Relaxed structures from a DFT study of acetic acid adsorbed on bare NiSi(010), in the setting Pnma, whose b is the shortest axis

They can include metastable forms and reference structures, such as a clean host or a free molecule. Learned potentials proposed many of the starting structures, and made any amorphous part.

A slab (2 C, 4 H, 40 Ni, 2 O and 40 Si atoms), relaxed in r2SCAN+rVV10 with the first 32 atoms held:
88
Lattice="10.1792 0 0 0 11.0949 0 0 0 28" pbc="T T F"
Si 4.181 0.468 5
Si 9.271 0.468 5
Si 1.636 2.305 5
Si 6.726 2.305 5
Ni 5.048 3.819 5
Ni 10.138 3.819 5
Ni 2.503 4.502 5
Ni 7.593 4.502 5
Si 4.181 6.016 5
Si 9.271 6.016 5
Si 1.636 7.853 5
Si 6.726 7.853 5
Ni 5.048 9.367 5
Ni 10.138 9.367 5
Ni 2.503 10.049 5
Ni 7.593 10.049 5
Ni 2.586 1.046 6.674
Ni 7.676 1.046 6.674
Ni 0.041 1.728 6.674
Ni 5.131 1.728 6.674
Si 3.453 3.242 6.674
Si 8.543 3.242 6.674
Si 0.908 5.079 6.674
Si 5.998 5.079 6.674
Ni 2.586 6.593 6.674
Ni 7.676 6.593 6.674
Ni 0.041 7.276 6.674
Ni 5.131 7.276 6.674
Si 3.453 8.79 6.674
Si 8.543 8.79 6.674
Si 0.908 10.627 6.674
Si 5.998 10.627 6.674
Si 9.276 0.472 8.341
Si 1.64 2.301 8.344
Si 6.71 2.292 8.345
Ni 5.038 3.794 8.345
Ni 2.491 4.49 8.338
Si 4.165 5.982 8.296
Si 9.268 5.976 8.313
Si 1.625 7.891 8.319
Si 6.724 7.902 8.296
Ni 5.033 9.388 8.334
Ni 2.497 10.081 8.324
Ni 7.582 10.069 8.327
Si 4.198 0.491 8.368
Ni 10.13 3.8 8.356
Ni 7.58 4.476 8.371
Ni 10.114 9.392 8.392
Ni 7.655 6.614 9.918
Ni 0.013 7.276 9.945
Ni 5.112 7.275 9.894
Ni 7.683 1.036 9.991
Ni 2.603 1.068 10.03
Ni 0.049 1.705 10.035
Si 3.501 3.24 10.038
Si 0.927 5.122 9.995
Si 5.964 5.119 9.975
Ni 2.595 6.622 9.954
Si 3.432 8.785 9.978
Si 8.469 8.782 10.04
Si 0.948 10.653 10.047
Ni 5.16 1.681 10.121
Si 8.536 3.193 10.059
Si 6.027 10.594 10.056
Ni 10.113 3.88 11.514
Ni 2.526 4.586 11.517
Ni 7.537 4.566 11.472
Ni 4.981 9.277 11.531
Ni 10.097 9.335 11.474
Si 9.236 0.338 11.627
Si 1.676 2.486 11.584
Ni 5.045 3.88 11.555
Si 9.275 5.984 11.582
Si 6.676 7.773 11.633
Si 1.634 7.867 11.606
Ni 2.454 9.983 11.574
Si 4.154 0.325 11.651
Si 6.781 2.39 11.717
Si 4.276 6.04 11.656
Ni 7.491 9.935 11.682
O 8.914 1.185 13.057
O 7.008 0.012 13.332
C 7.55 1.385 13.272
H 6.034 0.047 13.374
C 7.329 2.066 14.598
H 7.774 3.062 14.571
H 6.261 2.173 14.798
H 7.796 1.481 15.393

A slab (2 C, 4 H, 40 Ni, 2 O and 40 Si atoms), relaxed in r2SCAN+rVV10 with the first 32 atoms held:
88
Lattice="10.1792 0 0 0 11.0949 0 0 0 28" pbc="T T F"
Si 4.181 0.468 5
Si 9.271 0.468 5
Si 1.636 2.305 5
Si 6.726 2.305 5
Ni 5.048 3.819 5
Ni 10.138 3.819 5
Ni 2.503 4.502 5
Ni 7.593 4.502 5
Si 4.181 6.016 5
Si 9.271 6.016 5
Si 1.636 7.853 5
Si 6.726 7.853 5
Ni 5.048 9.367 5
Ni 10.138 9.367 5
Ni 2.503 10.049 5
Ni 7.593 10.049 5
Ni 2.586 1.046 6.674
Ni 7.676 1.046 6.674
Ni 0.041 1.728 6.674
Ni 5.131 1.728 6.674
Si 3.453 3.242 6.674
Si 8.543 3.242 6.674
Si 0.908 5.079 6.674
Si 5.998 5.079 6.674
Ni 2.586 6.593 6.674
Ni 7.676 6.593 6.674
Ni 0.041 7.276 6.674
Ni 5.131 7.276 6.674
Si 3.453 8.79 6.674
Si 8.543 8.79 6.674
Si 0.908 10.627 6.674
Si 5.998 10.627 6.674
Ni 5.041 3.787 8.344
Ni 10.127 3.784 8.341
Si 4.199 5.95 8.295
Si 9.238 5.974 8.292
Si 1.624 7.92 8.271
Si 6.727 7.894 8.314
Ni 10.115 9.399 8.338
Ni 2.496 10.082 8.341
Ni 7.585 10.082 8.342
Si 4.185 0.489 8.355
Si 9.281 0.506 8.378
Si 1.625 2.28 8.359
Si 6.72 2.282 8.359
Ni 2.493 4.467 8.36
Ni 7.567 4.475 8.36
Ni 5.042 9.394 8.374
Ni 2.583 6.604 9.83
Si 0.865 5.14 9.94
Ni 5.131 7.249 9.925
Ni 0.025 7.276 9.87
Ni 2.589 1.066 10.037
Si 8.609 3.248 10.04
Ni 7.657 6.607 9.952
Si 3.437 8.728 9.96
Si 8.521 8.77 9.987
Ni 7.69 1.061 10.055
Ni 5.13 1.715 10.068
Si 3.475 3.244 10.068
Si 5.965 5.067 10.059
Si 0.931 10.617 10.051
Si 6.001 10.654 10.077
Ni 0.066 1.69 10.161
Ni 2.428 4.658 11.445
Si 6.772 2.537 11.535
Ni 7.629 4.604 11.518
Ni 10.125 9.229 11.514
Ni 4.979 9.311 11.501
Ni 2.447 9.885 11.52
Si 9.286 0.25 11.646
Ni 10.135 3.929 11.552
Si 4.166 6.066 11.616
Si 9.369 6.084 11.646
Si 1.668 7.716 11.624
Si 6.72 7.855 11.621
Ni 7.541 9.97 11.571
Si 4.096 0.357 11.686
Si 1.689 2.479 11.7
Ni 4.956 3.883 11.683
O 2.276 1.822 13.132
C 3.626 1.432 13.299
O 4.436 2.628 13.397
H 4.074 3.159 14.122
H 3.122 10.843 14.522
C 3.736 0.648 14.585
H 4.772 0.355 14.759
H 3.379 1.249 15.427

A slab (2 C, 4 H, 40 Ni, 2 O and 40 Si atoms), relaxed in r2SCAN+rVV10 with the first 32 atoms held:
88
Lattice="10.1792 0 0 0 11.0949 0 0 0 28" pbc="T T F"
Si 4.181 0.468 5
Si 9.271 0.468 5
Si 1.636 2.305 5
Si 6.726 2.305 5
Ni 5.048 3.819 5
Ni 10.138 3.819 5
Ni 2.503 4.502 5
Ni 7.593 4.502 5
Si 4.181 6.016 5
Si 9.271 6.016 5
Si 1.636 7.853 5
Si 6.726 7.853 5
Ni 5.048 9.367 5
Ni 10.138 9.367 5
Ni 2.503 10.049 5
Ni 7.593 10.049 5
Ni 2.586 1.046 6.674
Ni 7.676 1.046 6.674
Ni 0.041 1.728 6.674
Ni 5.131 1.728 6.674
Si 3.453 3.242 6.674
Si 8.543 3.242 6.674
Si 0.908 5.079 6.674
Si 5.998 5.079 6.674
Ni 2.586 6.593 6.674
Ni 7.676 6.593 6.674
Ni 0.041 7.276 6.674
Ni 5.131 7.276 6.674
Si 3.453 8.79 6.674
Si 8.543 8.79 6.674
Si 0.908 10.627 6.674
Si 5.998 10.627 6.674
Si 4.168 0.466 8.331
Si 1.646 2.294 8.344
Ni 5.037 3.796 8.343
Ni 10.132 3.794 8.328
Ni 7.582 4.484 8.342
Si 4.171 5.973 8.31
Si 9.262 5.977 8.3
Si 1.624 7.897 8.307
Si 6.727 7.87 8.313
Ni 5.039 9.369 8.322
Ni 2.485 10.074 8.348
Si 9.264 0.487 8.352
Si 6.733 2.294 8.36
Ni 2.48 4.478 8.38
Ni 10.123 9.401 8.39
Ni 7.59 10.067 8.355
Ni 2.554 6.611 9.921
Ni 5.138 7.247 9.923
Ni 0.022 7.26 9.939
Ni 0.078 1.719 10.019
Ni 5.105 1.703 10.005
Si 8.589 3.247 10.039
Si 0.839 5.084 10.011
Si 5.999 5.086 10.008
Ni 7.679 6.576 9.959
Si 3.461 8.746 9.976
Si 8.513 8.741 9.997
Si 6.019 10.617 10.015
Ni 2.588 1.085 10.062
Ni 7.679 1.079 10.081
Si 3.461 3.231 10.05
Si 0.927 10.677 10.082
Ni 2.458 4.604 11.456
Ni 5.052 9.262 11.506
Ni 10.078 9.348 11.502
Ni 2.494 9.972 11.529
Ni 7.543 9.977 11.537
Si 4.24 0.263 11.577
Si 6.646 2.436 11.579
Ni 4.98 3.901 11.564
Ni 7.57 4.519 11.558
Si 4.184 6.041 11.606
Si 9.3 5.984 11.62
Si 1.637 7.883 11.586
Si 9.22 0.39 11.66
Ni 10.083 3.793 11.722
Si 6.775 7.825 11.659
Si 1.724 2.485 11.773
O 9.312 1.394 13.078
C 9.589 2.671 13.121
H 2.5 0.999 13.282
O 2.014 1.835 13.265
C 9.5 3.203 14.511
H 9.613 4.283 14.543
H 8.546 2.904 14.957
H 0.12 2.733 15.093

A slab (2 C, 4 H, 40 Ni, 2 O and 40 Si atoms), relaxed in r2SCAN+rVV10 with the first 32 atoms held:
88
Lattice="10.1792 0 0 0 11.0949 0 0 0 28" pbc="T T F"
Si 4.181 0.468 5
Si 9.271 0.468 5
Si 1.636 2.305 5
Si 6.726 2.305 5
Ni 5.048 3.819 5
Ni 10.138 3.819 5
Ni 2.503 4.502 5
Ni 7.593 4.502 5
Si 4.181 6.016 5
Si 9.271 6.016 5
Si 1.636 7.853 5
Si 6.726 7.853 5
Ni 5.048 9.367 5
Ni 10.138 9.367 5
Ni 2.503 10.049 5
Ni 7.593 10.049 5
Ni 2.586 1.046 6.674
Ni 7.676 1.046 6.674
Ni 0.041 1.728 6.674
Ni 5.131 1.728 6.674
Si 3.453 3.242 6.674
Si 8.543 3.242 6.674
Si 0.908 5.079 6.674
Si 5.998 5.079 6.674
Ni 2.586 6.593 6.674
Ni 7.676 6.593 6.674
Ni 0.041 7.276 6.674
Ni 5.131 7.276 6.674
Si 3.453 8.79 6.674
Si 8.543 8.79 6.674
Si 0.908 10.627 6.674
Si 5.998 10.627 6.674
Si 9.241 0.496 8.35
Ni 5.047 3.77 8.342
Ni 10.132 3.773 8.33
Ni 7.577 4.459 8.338
Si 4.173 5.931 8.27
Si 9.261 5.935 8.259
Si 1.631 7.923 8.276
Si 6.727 7.912 8.288
Si 4.166 0.51 8.381
Si 1.664 2.26 8.38
Si 6.736 2.259 8.392
Ni 2.487 4.448 8.368
Ni 5.032 9.416 8.373
Ni 10.116 9.416 8.367
Ni 2.49 10.098 8.361
Ni 7.572 10.092 8.366
Ni 5.129 7.246 9.825
Ni 0.032 7.255 9.819
Ni 2.567 6.585 9.851
Ni 7.693 6.59 9.877
Si 3.417 8.71 9.947
Ni 0.049 1.716 9.98
Si 0.865 5.095 9.972
Si 6.004 5.114 9.966
Si 8.508 8.728 9.961
Ni 5.123 1.699 10.103
Si 3.48 3.236 10.075
Si 8.598 3.284 10.082
Si 6.012 10.645 10.104
Si 0.917 10.661 10.08
Ni 2.592 1.071 10.196
Ni 7.683 1.096 10.171
Ni 5.003 9.188 11.444
Ni 10.096 9.229 11.445
Ni 2.474 4.631 11.472
Ni 2.434 9.861 11.528
Si 6.73 2.596 11.6
Ni 10.102 3.915 11.63
Ni 5.003 3.977 11.556
Ni 7.587 4.69 11.552
Si 4.215 6.117 11.587
Si 9.401 6.093 11.632
Si 1.615 7.708 11.616
Si 6.74 7.736 11.613
Ni 7.553 9.902 11.557
Si 4.161 0.224 11.748
Si 9.279 0.29 11.676
Si 1.647 2.495 11.732
O 9.734 1.161 13.038
C 0.349 2.277 13.044
O 4.409 0.791 13.276
H 4.495 1.746 13.38
C 0.369 2.921 14.394
H 0.994 3.813 14.398
H 9.535 3.19 14.705
H 0.764 2.211 15.132

A slab (40 Ni and 40 Si atoms), relaxed in r2SCAN+rVV10 with the first 32 atoms held:
80
Lattice="10.1792 0 0 0 11.0949 0 0 0 24" pbc="T T F"
Si 4.181 0.468 5
Si 9.271 0.468 5
Si 1.636 2.305 5
Si 6.726 2.305 5
Ni 5.048 3.819 5
Ni 10.138 3.819 5
Ni 2.503 4.502 5
Ni 7.593 4.502 5
Si 4.181 6.016 5
Si 9.271 6.016 5
Si 1.636 7.853 5
Si 6.726 7.853 5
Ni 5.048 9.367 5
Ni 10.138 9.367 5
Ni 2.503 10.049 5
Ni 7.593 10.049 5
Ni 2.586 1.046 6.674
Ni 7.676 1.046 6.674
Ni 0.041 1.728 6.674
Ni 5.131 1.728 6.674
Si 3.453 3.242 6.674
Si 8.543 3.242 6.674
Si 0.908 5.079 6.674
Si 5.998 5.079 6.674
Ni 2.586 6.593 6.674
Ni 7.676 6.593 6.674
Ni 0.041 7.276 6.674
Ni 5.131 7.276 6.674
Si 3.453 8.79 6.674
Si 8.543 8.79 6.674
Si 0.908 10.627 6.674
Si 5.998 10.627 6.674
Si 4.182 5.869 8.212
Si 9.272 5.869 8.213
Si 1.637 8 8.213
Si 6.727 8 8.213
Si 4.165 0.56 8.419
Si 9.254 0.56 8.419
Si 1.62 2.213 8.419
Si 6.71 2.214 8.419
Ni 5.03 3.735 8.372
Ni 10.119 3.735 8.371
Ni 2.474 4.415 8.351
Ni 7.564 4.415 8.351
Ni 5.019 9.454 8.351
Ni 10.108 9.454 8.351
Ni 2.485 10.134 8.372
Ni 7.574 10.134 8.371
Ni 2.587 6.609 9.669
Ni 7.677 6.609 9.67
Ni 0.043 7.26 9.671
Ni 5.132 7.26 9.67
Si 0.887 5.151 9.93
Si 5.978 5.152 9.929
Si 3.432 8.717 9.929
Si 8.523 8.718 9.93
Ni 2.538 1.095 10.232
Ni 7.628 1.095 10.232
Ni 5.083 1.678 10.232
Ni 10.173 1.678 10.232
Si 3.476 3.317 10.159
Si 8.567 3.317 10.16
Si 0.931 10.551 10.16
Si 6.021 10.552 10.16
Ni 2.466 4.92 11.541
Ni 7.556 4.919 11.54
Ni 5.01 8.949 11.54
Ni 10.1 8.948 11.542
Si 4.131 0.028 11.632
Si 9.22 0.027 11.633
Si 1.587 2.746 11.633
Si 6.677 2.746 11.631
Ni 4.97 4.164 11.605
Ni 10.059 4.165 11.607
Si 4.273 6.39 11.614
Si 9.361 6.392 11.615
Si 1.729 7.478 11.613
Si 6.817 7.478 11.614
Ni 2.425 9.705 11.605
Ni 7.514 9.704 11.606

A slab (2 C, 4 H, 40 Ni, 2 O and 40 Si atoms), relaxed in rev-vdW-DF2 with the first 32 atoms held:
88
Lattice="10.2708 0 0 0 11.1947 0 0 0 28.252" pbc="T T F"
Si 4.219 0.472 5.045
Si 9.354 0.472 5.045
Si 1.651 2.326 5.045
Si 6.787 2.326 5.045
Ni 5.093 3.853 5.045
Ni 10.229 3.853 5.045
Ni 2.526 4.543 5.045
Ni 7.661 4.543 5.045
Si 4.219 6.07 5.045
Si 9.354 6.07 5.045
Si 1.651 7.924 5.045
Si 6.787 7.924 5.045
Ni 5.093 9.451 5.045
Ni 10.229 9.451 5.045
Ni 2.526 10.139 5.045
Ni 7.661 10.139 5.045
Ni 2.609 1.055 6.734
Ni 7.745 1.055 6.734
Ni 0.041 1.744 6.734
Ni 5.177 1.744 6.734
Si 3.484 3.271 6.734
Si 8.62 3.271 6.734
Si 0.916 5.125 6.734
Si 6.052 5.125 6.734
Ni 2.609 6.652 6.734
Ni 7.745 6.652 6.734
Ni 0.041 7.341 6.734
Ni 5.177 7.341 6.734
Si 3.484 8.869 6.734
Si 8.62 8.869 6.734
Si 0.916 10.723 6.734
Si 6.052 10.723 6.734
Si 9.337 5.989 8.335
Si 6.75 7.98 8.347
Si 4.2 0.515 8.447
Si 9.317 0.502 8.426
Si 1.643 2.291 8.435
Ni 5.085 3.809 8.406
Ni 10.215 3.814 8.393
Ni 7.642 4.494 8.419
Si 4.201 6.008 8.372
Si 1.652 7.995 8.351
Ni 5.075 9.492 8.418
Ni 10.209 9.494 8.422
Ni 2.517 10.179 8.426
Ni 7.64 10.18 8.425
Si 6.79 2.279 8.467
Ni 2.498 4.494 8.46
Ni 7.726 6.658 9.912
Ni 0.032 7.327 9.886
Si 6.038 5.138 10.049
Ni 2.586 6.661 9.962
Ni 5.178 7.31 9.99
Si 8.594 8.815 10.021
Ni 0.033 1.717 10.106
Si 0.845 5.16 10.078
Si 3.501 8.827 10.061
Ni 2.582 1.075 10.198
Ni 5.181 1.72 10.181
Si 3.508 3.25 10.163
Si 8.709 3.34 10.194
Si 0.927 10.703 10.162
Si 6.103 10.73 10.157
Ni 7.77 1.122 10.268
Ni 2.466 4.632 11.562
Ni 7.621 4.726 11.625
Ni 5.111 9.323 11.612
Ni 10.172 9.253 11.575
Ni 2.49 10.01 11.64
Ni 7.662 10.02 11.643
Si 4.216 0.248 11.718
Si 1.534 2.514 11.734
Si 6.781 2.576 11.749
Ni 5.035 3.975 11.67
Si 4.207 6.117 11.705
Si 9.319 6.323 11.725
Si 6.882 7.843 11.737
Si 1.692 7.857 11.709
Si 9.416 0.278 11.788
Ni 10.143 4.155 11.809
O 10.024 0.891 13.249
C 0.676 1.926 13.436
O 10.156 3.175 13.649
H 9.269 2.9 13.964
H 2.14 0.759 14.471
C 1.523 1.652 14.651
H 2.182 2.507 14.854
H 0.883 1.468 15.529

A slab (2 C, 4 H, 40 Ni, 2 O and 40 Si atoms), relaxed in vdW-DF2 with the first 32 atoms held:
88
Lattice="10.5823 0 0 0 11.5342 0 0 0 29.1088" pbc="T T F"
Si 4.347 0.486 5.198
Si 9.638 0.486 5.198
Si 1.701 2.396 5.198
Si 6.992 2.396 5.198
Ni 5.248 3.97 5.198
Ni 10.54 3.97 5.198
Ni 2.602 4.68 5.198
Ni 7.894 4.68 5.198
Si 4.347 6.254 5.198
Si 9.638 6.254 5.198
Si 1.701 8.164 5.198
Si 6.992 8.164 5.198
Ni 5.248 9.738 5.198
Ni 10.54 9.738 5.198
Ni 2.602 10.447 5.198
Ni 7.894 10.447 5.198
Ni 2.688 1.087 6.938
Ni 7.98 1.087 6.938
Ni 0.043 1.796 6.938
Ni 5.334 1.796 6.938
Si 3.59 3.37 6.938
Si 8.881 3.37 6.938
Si 0.944 5.28 6.938
Si 6.236 5.28 6.938
Ni 2.688 6.854 6.938
Ni 7.98 6.854 6.938
Ni 0.043 7.564 6.938
Ni 5.334 7.564 6.938
Si 3.59 9.138 6.938
Si 8.881 9.138 6.938
Si 0.944 11.048 6.938
Si 6.236 11.048 6.938
Si 9.591 0.475 8.639
Si 1.679 2.406 8.649
Ni 5.261 3.975 8.639
Ni 10.541 3.98 8.636
Si 4.306 6.21 8.639
Si 9.607 6.198 8.612
Si 1.677 8.205 8.631
Si 6.938 8.199 8.613
Si 4.314 0.48 8.654
Si 6.993 2.396 8.68
Ni 2.596 4.627 8.711
Ni 7.895 4.633 8.669
Ni 5.25 9.782 8.661
Ni 10.54 9.785 8.687
Ni 2.614 10.43 8.667
Ni 7.892 10.44 8.666
Ni 0.025 1.756 10.344
Ni 7.922 6.885 10.28
Ni 0.001 7.52 10.277
Si 8.851 9.055 10.334
Ni 2.662 1.14 10.434
Ni 5.334 1.749 10.383
Si 3.64 3.304 10.405
Si 0.884 5.335 10.389
Si 6.234 5.308 10.359
Ni 2.64 6.883 10.354
Ni 5.304 7.493 10.357
Si 3.626 9.069 10.372
Si 0.978 11.105 10.417
Si 6.295 11.113 10.411
Ni 7.992 1.189 10.521
Si 8.977 3.385 10.453
Ni 2.541 4.643 11.837
Ni 10.5 9.672 11.804
Ni 5.211 4.019 11.934
Ni 7.852 4.725 11.903
Ni 5.271 9.73 11.88
Ni 2.605 10.391 11.89
Ni 7.906 10.389 11.905
Si 4.35 0.33 12.044
Si 1.563 2.531 12.039
Si 4.288 6.139 12.034
Si 1.696 8.262 12.031
Si 9.687 0.322 12.083
Si 6.962 2.574 12.109
Ni 10.463 4.214 12.089
Si 9.519 6.34 12.063
Si 7.028 8.238 12.07
O 10.29 0.938 13.559
C 0.701 1.931 13.76
O 10.542 3.23 14.033
H 9.684 2.988 14.434
H 2.101 0.655 14.773
C 1.546 1.575 14.97
H 2.253 2.378 15.185
H 0.907 1.417 15.844

A slab (2 C, 4 H, 40 Ni, 2 O and 40 Si atoms), relaxed in rev-vdW-DF2 with the first 32 atoms held:
88
Lattice="10.2708 0 0 0 11.1947 0 0 0 28.252" pbc="T T F"
Si 4.219 0.472 5.045
Si 9.354 0.472 5.045
Si 1.651 2.326 5.045
Si 6.787 2.326 5.045
Ni 5.093 3.853 5.045
Ni 10.229 3.853 5.045
Ni 2.526 4.543 5.045
Ni 7.661 4.543 5.045
Si 4.219 6.07 5.045
Si 9.354 6.07 5.045
Si 1.651 7.924 5.045
Si 6.787 7.924 5.045
Ni 5.093 9.451 5.045
Ni 10.229 9.451 5.045
Ni 2.526 10.139 5.045
Ni 7.661 10.139 5.045
Ni 2.609 1.055 6.734
Ni 7.745 1.055 6.734
Ni 0.041 1.744 6.734
Ni 5.177 1.744 6.734
Si 3.484 3.271 6.734
Si 8.62 3.271 6.734
Si 0.916 5.125 6.734
Si 6.052 5.125 6.734
Ni 2.609 6.652 6.734
Ni 7.745 6.652 6.734
Ni 0.041 7.341 6.734
Ni 5.177 7.341 6.734
Si 3.484 8.869 6.734
Si 8.62 8.869 6.734
Si 0.916 10.723 6.734
Si 6.052 10.723 6.734
Si 9.33 6.007 8.345
Si 4.189 0.509 8.446
Si 9.313 0.495 8.415
Si 1.667 2.289 8.445
Ni 5.091 3.815 8.406
Ni 10.22 3.817 8.399
Ni 2.507 4.495 8.439
Ni 7.643 4.503 8.41
Si 4.197 6.006 8.357
Si 1.632 7.974 8.363
Si 6.77 7.965 8.373
Ni 5.075 9.493 8.444
Ni 10.206 9.496 8.438
Ni 2.511 10.177 8.429
Ni 7.638 10.172 8.432
Si 6.783 2.285 8.456
Ni 0.027 7.317 9.937
Ni 2.584 6.646 9.974
Ni 7.753 6.652 9.991
Ni 5.169 7.305 9.952
Si 3.455 8.794 10.037
Si 8.589 8.812 10.047
Ni 0.048 1.727 10.052
Si 3.523 3.265 10.139
Si 0.876 5.134 10.065
Si 6.064 5.149 10.055
Si 0.935 10.756 10.149
Ni 7.752 1.107 10.233
Ni 5.168 1.708 10.171
Si 8.677 3.306 10.155
Si 6.076 10.741 10.169
Ni 2.615 1.084 10.263
Ni 5.047 9.312 11.542
Ni 10.183 9.344 11.544
Ni 5.051 3.983 11.65
Ni 2.492 4.629 11.567
Ni 7.65 4.684 11.646
Ni 2.46 9.973 11.621
Ni 7.622 10.012 11.65
Si 6.784 2.578 11.708
Ni 10.186 3.936 11.726
Si 4.233 6.122 11.699
Si 9.448 6.118 11.737
Si 1.619 7.824 11.728
Si 6.79 7.848 11.725
Si 4.191 0.254 11.841
Si 9.353 0.312 11.756
Si 1.648 2.491 11.821
O 9.802 1.185 13.141
C 0.346 2.289 13.148
O 4.43 0.839 13.38
H 4.556 1.802 13.466
C 0.411 2.913 14.511
H 1.064 3.795 14.516
H 9.675 3.206 14.851
H 0.806 2.176 15.235

A slab (2 C, 4 H, 40 Ni, 2 O and 40 Si atoms), relaxed in vdW-DF2 with the first 32 atoms held:
88
Lattice="10.5823 0 0 0 11.5342 0 0 0 29.1088" pbc="T T F"
Si 4.347 0.486 5.198
Si 9.638 0.486 5.198
Si 1.701 2.396 5.198
Si 6.992 2.396 5.198
Ni 5.248 3.97 5.198
Ni 10.54 3.97 5.198
Ni 2.602 4.68 5.198
Ni 7.894 4.68 5.198
Si 4.347 6.254 5.198
Si 9.638 6.254 5.198
Si 1.701 8.164 5.198
Si 6.992 8.164 5.198
Ni 5.248 9.738 5.198
Ni 10.54 9.738 5.198
Ni 2.602 10.447 5.198
Ni 7.894 10.447 5.198
Ni 2.688 1.087 6.938
Ni 7.98 1.087 6.938
Ni 0.043 1.796 6.938
Ni 5.334 1.796 6.938
Si 3.59 3.37 6.938
Si 8.881 3.37 6.938
Si 0.944 5.28 6.938
Si 6.236 5.28 6.938
Ni 2.688 6.854 6.938
Ni 7.98 6.854 6.938
Ni 0.043 7.564 6.938
Ni 5.334 7.564 6.938
Si 3.59 9.138 6.938
Si 8.881 9.138 6.938
Si 0.944 11.048 6.938
Si 6.236 11.048 6.938
Si 9.587 0.468 8.622
Ni 5.269 3.976 8.642
Ni 10.545 3.979 8.646
Si 4.31 6.207 8.622
Si 9.598 6.205 8.608
Si 1.664 8.194 8.633
Si 6.95 8.192 8.636
Si 4.299 0.485 8.664
Si 1.709 2.4 8.672
Si 6.983 2.393 8.678
Ni 2.606 4.627 8.691
Ni 7.893 4.632 8.658
Ni 5.248 9.79 8.7
Ni 10.538 9.791 8.695
Ni 2.608 10.432 8.668
Ni 7.891 10.435 8.668
Ni 0.038 1.753 10.277
Ni 2.638 6.86 10.338
Ni 7.952 6.883 10.334
Ni 0.003 7.514 10.291
Ni 5.298 7.494 10.324
Si 3.566 9.027 10.341
Si 8.854 9.051 10.347
Ni 5.317 1.73 10.41
Si 3.66 3.324 10.382
Si 8.947 3.348 10.417
Si 0.905 5.319 10.375
Si 6.259 5.326 10.36
Si 0.983 11.137 10.413
Si 6.284 11.117 10.426
Ni 2.681 1.16 10.547
Ni 7.981 1.169 10.497
Ni 2.561 4.651 11.837
Ni 5.21 9.698 11.793
Ni 10.506 9.709 11.793
Ni 5.228 4.044 11.912
Ni 7.89 4.714 11.906
Ni 2.552 10.326 11.877
Ni 7.872 10.367 11.911
Si 9.63 0.329 12.048
Ni 10.496 4.037 11.998
Si 4.303 6.154 12.032
Si 4.295 0.285 12.15
Si 6.979 2.609 12.051
Si 9.654 6.196 12.062
Si 1.638 8.2 12.063
Si 6.956 8.23 12.052
Si 1.648 2.539 12.165
O 10.106 1.18 13.456
C 0.392 2.254 13.513
O 4.527 0.864 13.707
H 4.65 1.818 13.839
C 0.454 2.836 14.906
H 1.128 3.691 14.95
H 10.042 3.148 15.239
H 0.812 2.069 15.604

A slab (40 Ni and 40 Si atoms), relaxed in rev-vdW-DF2 with the first 32 atoms held:
80
Lattice="10.2708 0 0 0 11.1947 0 0 0 28.252" pbc="T T F"
Si 4.219 0.472 5.045
Si 9.354 0.472 5.045
Si 1.651 2.326 5.045
Si 6.787 2.326 5.045
Ni 5.093 3.853 5.045
Ni 10.229 3.853 5.045
Ni 2.526 4.543 5.045
Ni 7.661 4.543 5.045
Si 4.219 6.07 5.045
Si 9.354 6.07 5.045
Si 1.651 7.924 5.045
Si 6.787 7.924 5.045
Ni 5.093 9.451 5.045
Ni 10.229 9.451 5.045
Ni 2.526 10.139 5.045
Ni 7.661 10.139 5.045
Ni 2.609 1.055 6.734
Ni 7.745 1.055 6.734
Ni 0.041 1.744 6.734
Ni 5.177 1.744 6.734
Si 3.484 3.271 6.734
Si 8.62 3.271 6.734
Si 0.916 5.125 6.734
Si 6.052 5.125 6.734
Ni 2.609 6.652 6.734
Ni 7.745 6.652 6.734
Ni 0.041 7.341 6.734
Ni 5.177 7.341 6.734
Si 3.484 8.869 6.734
Si 8.62 8.869 6.734
Si 0.916 10.723 6.734
Si 6.052 10.723 6.734
Si 4.198 0.468 8.408
Si 9.334 0.468 8.409
Si 1.631 2.331 8.408
Si 6.766 2.331 8.408
Ni 5.079 3.854 8.413
Ni 10.214 3.854 8.413
Ni 2.511 4.542 8.413
Ni 7.647 4.541 8.413
Si 4.198 6.064 8.407
Si 9.334 6.064 8.407
Si 1.63 7.93 8.407
Si 6.766 7.93 8.407
Ni 5.079 9.453 8.413
Ni 10.214 9.453 8.414
Ni 2.511 10.14 8.413
Ni 7.646 10.14 8.414
Ni 2.595 1.076 10.088
Ni 7.731 1.077 10.088
Ni 0.028 1.723 10.087
Ni 5.163 1.723 10.088
Si 3.494 3.269 10.105
Si 8.63 3.269 10.105
Si 0.926 5.129 10.104
Si 6.062 5.129 10.104
Ni 2.596 6.674 10.085
Ni 7.731 6.674 10.085
Ni 0.028 7.321 10.085
Ni 5.164 7.321 10.084
Si 3.494 8.866 10.104
Si 8.629 8.866 10.105
Si 0.926 10.725 10.106
Si 6.062 10.726 10.105
Si 4.226 0.395 11.736
Si 9.362 0.396 11.736
Si 1.658 2.405 11.736
Si 6.793 2.405 11.736
Ni 5.057 3.859 11.652
Ni 10.193 3.859 11.652
Ni 2.49 4.541 11.652
Ni 7.626 4.541 11.652
Si 4.226 5.995 11.735
Si 9.362 5.996 11.736
Si 1.658 7.999 11.736
Si 6.793 8 11.736
Ni 5.057 9.454 11.652
Ni 10.193 9.454 11.652
Ni 2.49 10.135 11.653
Ni 7.625 10.136 11.653
